Relaxed structures: P63/mmc NbSe2(0001) on P-3m1 Ge2As2Te5(0001)

4 cells of NbSe2(0001) on 3 of Ge2As2Te5(0001), with [2-1-10] along [1-100]; the film is strained by +2.7% and +2.7% in the plane and −1.6% along its normal. The learned potential PET-MAD placed the film on the substrate, for up to three pairs of terminations. DFT then relaxed up to 6 Å on each side of the interface, with the rest of the substrate held and the rest of the film rigid, and the same atoms of each slab alone.

The interface (12 As, 12 Ge, 8 Nb, 16 Se and 30 Te atoms), relaxed in r2SCAN+rVV10:
78
Lattice="0 7.1205 0 -6.1665 -3.5602 0 0 0 57.6" pbc="T T F"
Te -4.11 -2.373 7.192
Te -6.165 1.187 7.192
Te -2.054 1.187 7.192
As -6.166 -3.559 8.757
As -4.11 0.002 8.757
As -2.055 3.562 8.757
Te -6.162 -1.186 10.583
Te -4.107 2.375 10.583
Te -2.051 5.935 10.583
Ge -4.111 -2.374 12.281
Ge -2.056 1.187 12.281
Ge 0 4.747 12.281
Te -4.111 0 14.054
Te 0 0 14.054
Te -2.056 3.56 14.054
Ge -2.056 -1.187 15.828
Ge -4.111 2.373 15.828
Ge 0 2.373 15.828
Te -4.111 -2.374 17.529
Te -2.056 1.187 17.529
Te 0 4.747 17.529
As -4.111 0 19.395
As 0 0 19.395
As -2.056 3.56 19.395
Te -2.056 -1.187 20.929
Te -4.111 2.373 20.929
Te 0 2.373 20.929
Te -4.111 -2.374 24.064
Te -2.056 1.187 24.064
Te 0 4.747 24.064
As -4.111 0 25.599
As 0 0 25.599
As -2.056 3.56 25.599
Te -2.056 -1.187 27.465
Te -4.111 2.373 27.465
Te 0 2.373 27.465
Ge -4.111 -2.374 29.166
Ge -2.056 1.187 29.166
Ge 0 4.747 29.166
Te -4.111 0 30.939
Te 0 0 30.939
Te -2.056 3.56 30.939
Ge -2.056 -1.187 32.713
Ge -4.111 2.373 32.713
Ge 0 2.373 32.713
Te -2.035 1.2 34.392
Te -4.111 4.724 34.395
Te -0.021 4.76 34.393
As -4.114 0.002 36.291
As -0.002 0.003 36.288
As -2.06 3.563 36.284
Te -6.124 -1.161 37.814
Te -2.103 -1.161 37.814
Te -4.113 2.33 37.816
Se -4.094 0.069 40.992
Se -1.037 1.849 41.105
Se -4.081 3.65 41.102
Se -0.997 5.389 41.101
Nb -6.152 -3.496 42.716
Nb -3.102 -1.628 42.708
Nb -6.057 0.058 42.709
Nb -3.122 1.773 42.709
Se -1.024 1.862 44.312
Se -4.076 3.639 44.311
Se -1.012 5.397 44.313
Se -4.093 0.071 44.397
Se -5.113 -1.697 47.343
Se -2.03 0.083 47.343
Se -5.113 1.863 47.343
Se -2.03 3.643 47.343
Nb -6.14 -3.478 48.951
Nb -3.057 -1.697 48.951
Nb -6.14 0.083 48.951
Nb -3.057 1.863 48.951
Se -5.114 -1.699 50.585
Se -2.031 0.081 50.585
Se -5.114 1.861 50.585
Se -2.031 3.641 50.585

The strained slab of P63/mmc NbSe2(0001) alone (8 Nb and 16 Se atoms), relaxed in r2SCAN+rVV10:
24
Lattice="0 7.1205 0 -6.1665 -3.5602 0 0 0 22.4" pbc="T T F"
Se -4.093 0.083 6.437
Se -1.01 1.863 6.437
Se -4.093 3.644 6.437
Se -1.01 5.424 6.437
Nb -6.151 -3.482 8.083
Nb -3.068 -1.702 8.083
Nb -6.151 0.078 8.083
Nb -3.068 1.858 8.083
Se -4.093 0.084 9.708
Se -1.009 1.864 9.708
Se -4.093 3.644 9.708
Se -1.009 5.424 9.708
Se -5.12 -1.69 12.649
Se -2.037 0.09 12.649
Se -5.12 1.87 12.649
Se -2.037 3.65 12.649
Nb -6.147 -3.471 14.257
Nb -3.064 -1.69 14.257
Nb -6.147 0.09 14.257
Nb -3.064 1.87 14.257
Se -5.122 -1.692 15.891
Se -2.038 0.088 15.891
Se -5.122 1.868 15.891
Se -2.038 3.648 15.891
